Relaxed structures from a DFT study of these cases:
- Zn in place of one Si atom in the top plane of the Si-terminated tetragonal MoSi2(112) surface
- Zn in place of one Si atom 0.5 Å below the Si-terminated tetragonal MoSi2(112) surface
- Zn in place of one Si atom 2.5 Å below the Si-terminated tetragonal MoSi2(112) surface
- Zn in place of one Si atom 4.4 Å below the Si-terminated tetragonal MoSi2(112) surface

They can include metastable forms, forms that only their symmetry keeps from distorting, and reference structures, such as a clean host or a free molecule. Many lattices were held, and may come from another functional. Learned potentials proposed many of the starting structures, and made any amorphous part.

A slab (20 Mo, 47 Si and 1 Zn atoms), relaxed in rev-vdW-DF2 with the first 20 atoms held:
68
Lattice="9.0932 0 0 -4.5466 9.0856 0 0 0 24" pbc="T T F"
Si 2.273 3.452 5.5
Si 6.82 3.452 5.5
Si -2.273 7.995 5.5
Si 2.273 7.995 5.5
Si 0 2.289 6.172
Si 4.546 2.289 6.172
Si 0 6.832 6.172
Si 4.546 6.832 6.172
Mo 2.273 1.168 6.82
Mo 6.82 1.168 6.82
Mo -2.273 5.711 6.82
Mo 2.273 5.711 6.82
Si 0 0.047 7.468
Si 4.546 0.047 7.468
Si 0 4.59 7.468
Si 4.546 4.59 7.468
Si 2.273 3.426 8.141
Si 6.82 3.426 8.141
Si -2.273 7.969 8.141
Si 2.273 7.969 8.141
Mo 0.001 2.294 8.789
Mo 4.546 2.294 8.789
Mo -0.001 6.834 8.787
Mo 4.548 6.834 8.787
Si 2.273 1.163 9.405
Si 6.82 1.163 9.405
Si -2.274 5.703 9.403
Si 2.273 5.702 9.404
Si 0 0.008 10.099
Si 4.548 0.007 10.099
Si 0.003 4.549 10.105
Si 4.545 4.549 10.105
Mo 6.819 3.422 10.738
Mo -2.273 7.964 10.738
Mo 2.273 7.962 10.73
Mo 2.274 3.421 10.752
Si 0.003 2.305 11.447
Si 4.542 2.303 11.444
Si -0.001 6.843 11.434
Si 4.546 6.845 11.435
Si 2.273 1.143 12.078
Si 6.821 1.136 12.076
Si -2.274 5.685 12.079
Si 2.276 5.68 12.075
Mo 4.559 0.01 12.699
Mo 9.083 0.011 12.699
Mo -0.005 4.56 12.721
Mo 4.549 4.558 12.722
Si 6.829 3.39 13.28
Si -2.271 7.948 13.298
Si 2.268 7.939 13.291
Si 2.268 3.403 13.354
Si -0.006 6.83 14.205
Si 4.552 6.83 14.191
Si 0.023 2.297 14.275
Si 4.513 2.289 14.251
Mo 2.274 1.061 14.597
Mo 6.82 1.112 14.634
Mo -2.275 5.665 14.629
Mo 2.273 5.708 14.617
Si 0.003 0.021 15.292
Si 4.544 0.019 15.296
Si 0.014 4.576 15.337
Si 4.503 4.584 15.338
Si 6.73 3.356 15.716
Si -2.285 7.887 15.763
Si 2.282 7.897 15.758
Zn 2.25 3.304 15.983

A slab (20 Mo, 47 Si and 1 Zn atoms), relaxed in rev-vdW-DF2 with the first 20 atoms held:
68
Lattice="9.0932 0 0 -4.5466 9.0856 0 0 0 24" pbc="T T F"
Si 2.273 3.452 5.5
Si 6.82 3.452 5.5
Si -2.273 7.995 5.5
Si 2.273 7.995 5.5
Si 0 2.289 6.172
Si 4.546 2.289 6.172
Si 0 6.832 6.172
Si 4.546 6.832 6.172
Mo 2.273 1.168 6.82
Mo 6.82 1.168 6.82
Mo -2.273 5.711 6.82
Mo 2.273 5.711 6.82
Si 0 0.047 7.468
Si 4.546 0.047 7.468
Si 0 4.59 7.468
Si 4.546 4.59 7.468
Si 2.273 3.426 8.141
Si 6.82 3.426 8.141
Si -2.273 7.969 8.141
Si 2.273 7.969 8.141
Mo 0.002 2.294 8.789
Mo 4.546 2.294 8.79
Mo 0 6.834 8.787
Mo 4.548 6.834 8.787
Si 2.274 1.163 9.405
Si 6.82 1.163 9.405
Si -2.273 5.703 9.402
Si 2.274 5.702 9.404
Si 0.001 0.007 10.099
Si 4.549 0.007 10.099
Si 0.003 4.549 10.105
Si 4.545 4.549 10.105
Mo 6.821 3.422 10.738
Mo -2.272 7.964 10.738
Mo 2.273 7.961 10.731
Mo 2.273 3.42 10.752
Si 0.003 2.303 11.444
Si 4.542 2.304 11.446
Si 0.001 6.844 11.434
Si 4.548 6.843 11.434
Si 2.274 1.143 12.078
Si 6.82 1.136 12.076
Si -2.271 5.685 12.079
Si 2.273 5.68 12.075
Mo 4.558 0.009 12.701
Mo 9.082 0.009 12.698
Mo -0.003 4.558 12.723
Mo 4.551 4.56 12.72
Si 6.807 3.389 13.28
Si -2.267 7.948 13.299
Si 2.281 7.938 13.29
Si 2.278 3.403 13.356
Si 0.033 2.29 14.249
Si -0.01 6.828 14.189
Si 4.547 6.829 14.198
Si 4.524 2.298 14.278
Mo 2.271 1.062 14.598
Mo 6.821 1.111 14.633
Mo -2.269 5.664 14.629
Mo 2.277 5.706 14.617
Si 4.514 0.025 15.299
Si 9.069 0.021 15.293
Si 0.045 4.584 15.34
Si 4.536 4.577 15.337
Si 6.923 3.353 15.716
Si -2.382 7.884 15.76
Si 2.137 7.893 15.753
Zn 2.303 3.306 15.982

A slab (20 Mo, 47 Si and 1 Zn atoms), relaxed in rev-vdW-DF2 with the first 20 atoms held:
68
Lattice="9.0932 0 0 -4.5466 9.0856 0 0 0 24" pbc="T T F"
Si 2.273 3.452 5.5
Si 6.82 3.452 5.5
Si -2.273 7.995 5.5
Si 2.273 7.995 5.5
Si 0 2.289 6.172
Si 4.546 2.289 6.172
Si 0 6.832 6.172
Si 4.546 6.832 6.172
Mo 2.273 1.168 6.82
Mo 6.82 1.168 6.82
Mo -2.273 5.711 6.82
Mo 2.273 5.711 6.82
Si 0 0.047 7.468
Si 4.546 0.047 7.468
Si 0 4.59 7.468
Si 4.546 4.59 7.468
Si 2.273 3.426 8.141
Si 6.82 3.426 8.141
Si -2.273 7.969 8.141
Si 2.273 7.969 8.141
Mo 0 2.295 8.789
Mo 4.547 2.292 8.791
Mo 0 6.834 8.79
Mo 4.547 6.834 8.79
Si 2.274 1.161 9.402
Si 6.819 1.161 9.402
Si -2.271 5.702 9.403
Si 2.271 5.703 9.403
Si 0 0.006 10.097
Si 4.547 0.004 10.099
Si 4.547 4.546 10.099
Si 0 4.554 10.127
Mo 2.275 3.419 10.743
Mo 6.817 3.42 10.745
Mo -2.278 7.964 10.738
Mo 2.277 7.964 10.739
Si 0 2.301 11.417
Si 4.546 2.303 11.436
Si 0.001 6.843 11.439
Si 4.548 6.84 11.429
Si 2.279 1.141 12.076
Si 6.813 1.143 12.077
Si -2.269 5.686 12.073
Si 2.269 5.686 12.078
Mo -0.002 0.026 12.705
Mo 4.545 0.006 12.708
Mo -0.001 4.555 12.722
Mo 4.545 4.56 12.719
Si 2.287 3.42 13.3
Si 6.816 3.42 13.308
Si -2.269 7.94 13.298
Si 2.281 7.941 13.296
Si -0.009 2.251 14.111
Si 4.541 2.279 14.22
Si -0.013 6.789 14.204
Si 4.533 6.833 14.201
Mo 2.274 1.112 14.629
Mo 6.811 1.113 14.631
Mo -2.334 5.675 14.613
Mo 2.327 5.672 14.623
Si 4.506 0.013 15.297
Si 9.048 0.028 15.298
Si 4.533 4.515 15.329
Zn -0.043 4.639 15.629
Si 2.097 3.36 15.713
Si 6.848 3.372 15.735
Si -2.456 7.885 15.763
Si 2.13 7.881 15.759

A slab (20 Mo, 47 Si and 1 Zn atoms), relaxed in rev-vdW-DF2 with the first 20 atoms held:
68
Lattice="9.0932 0 0 -4.5466 9.0856 0 0 0 24" pbc="T T F"
Si 2.273 3.452 5.5
Si 6.82 3.452 5.5
Si -2.273 7.995 5.5
Si 2.273 7.995 5.5
Si 0 2.289 6.172
Si 4.546 2.289 6.172
Si 0 6.832 6.172
Si 4.546 6.832 6.172
Mo 2.273 1.168 6.82
Mo 6.82 1.168 6.82
Mo -2.273 5.711 6.82
Mo 2.273 5.711 6.82
Si 0 0.047 7.468
Si 4.546 0.047 7.468
Si 0 4.59 7.468
Si 4.546 4.59 7.468
Si 2.273 3.426 8.141
Si 6.82 3.426 8.141
Si -2.273 7.969 8.141
Si 2.273 7.969 8.141
Mo -0.001 2.295 8.783
Mo 4.548 2.295 8.783
Mo 0.005 6.833 8.783
Mo 4.542 6.833 8.783
Si 2.274 1.157 9.408
Si 6.82 1.163 9.406
Si -2.273 5.703 9.405
Si 2.274 5.704 9.408
Si 0.001 0.009 10.103
Si 4.546 0.009 10.102
Si 0 4.554 10.103
Si 4.547 4.555 10.104
Mo 2.272 3.413 10.74
Mo 6.819 3.429 10.742
Mo -2.274 7.961 10.696
Mo 2.273 7.956 10.733
Si 0.005 2.298 11.428
Si 4.544 2.299 11.428
Si -0.018 6.859 11.448
Si 4.572 6.86 11.448
Si 2.276 1.096 12.104
Si 6.818 1.15 12.076
Si -2.273 5.686 12.109
Si 2.272 5.682 12.07
Mo 4.601 0.049 12.701
Mo 9.036 0.047 12.706
Mo 0.003 4.554 12.72
Mo 4.538 4.557 12.717
Si 2.278 3.388 13.29
Si 6.82 3.392 13.302
Zn -2.258 7.913 13.307
Si 2.286 7.939 13.289
Si -0.024 2.287 14.181
Si 4.531 2.288 14.196
Si -0.047 6.798 14.185
Si 4.524 6.803 14.183
Mo 2.268 5.653 14.634
Mo 6.812 1.111 14.653
Mo 2.264 1.153 14.667
Mo -2.283 5.575 14.691
Si 4.44 0.036 15.301
Si 9.019 0.066 15.319
Si -0.037 4.557 15.324
Si 4.479 4.554 15.318
Si -2.64 7.844 15.685
Si 1.929 7.859 15.726
Si 2.089 3.336 15.756
Si 6.623 3.301 15.776

A slab (20 Mo, 47 Si and 1 Zn atoms), relaxed in rev-vdW-DF2 with the first 20 atoms held:
68
Lattice="9.0932 0 0 -4.5466 9.0856 0 0 0 24" pbc="T T F"
Si 2.273 3.452 5.5
Si 6.82 3.452 5.5
Si -2.273 7.995 5.5
Si 2.273 7.995 5.5
Si 0 2.289 6.172
Si 4.546 2.289 6.172
Si 0 6.832 6.172
Si 4.546 6.832 6.172
Mo 2.273 1.168 6.82
Mo 6.82 1.168 6.82
Mo -2.273 5.711 6.82
Mo 2.273 5.711 6.82
Si 0 0.047 7.468
Si 4.546 0.047 7.468
Si 0 4.59 7.468
Si 4.546 4.59 7.468
Si 2.273 3.426 8.141
Si 6.82 3.426 8.141
Si -2.273 7.969 8.141
Si 2.273 7.969 8.141
Mo 0 2.3 8.722
Mo 4.547 2.286 8.772
Mo 0 6.83 8.788
Mo 4.547 6.841 8.782
Si 2.255 1.174 9.416
Si 6.839 1.174 9.416
Si -2.268 5.7 9.405
Si 2.269 5.7 9.405
Si 0.001 0.026 10.121
Si 4.547 0.009 10.099
Si 0 4.498 10.128
Si 4.547 4.554 10.097
Mo 2.325 3.446 10.727
Mo 6.766 3.446 10.729
Mo -2.272 7.962 10.74
Mo 2.27 7.962 10.74
Si 4.549 2.295 11.431
Si 0.002 6.84 11.423
Si 4.548 6.836 11.422
Zn 0.003 2.273 11.454
Si 2.246 1.14 12.077
Si 6.847 1.141 12.077
Si -2.278 5.684 12.077
Si 2.274 5.685 12.076
Mo 4.544 0.016 12.727
Mo 4.542 4.556 12.737
Mo -0.003 4.618 12.763
Mo 4.543 9.038 12.767
Si 2.263 3.399 13.27
Si 6.849 3.397 13.275
Si -2.26 7.94 13.294
Si 2.277 7.94 13.296
Si -0.03 2.27 14.154
Si 4.516 2.281 14.173
Si -0.03 6.817 14.174
Si 4.517 6.816 14.175
Mo 2.275 1.099 14.643
Mo 6.807 1.101 14.647
Mo -2.281 5.648 14.649
Mo 2.268 5.644 14.649
Si 4.477 0.034 15.332
Si 4.471 4.582 15.338
Si 9.021 0.045 15.36
Si -0.073 4.588 15.358
Si 1.97 3.304 15.717
Si 6.525 3.31 15.722
Si 1.987 7.848 15.739
Si -2.56 7.855 15.738
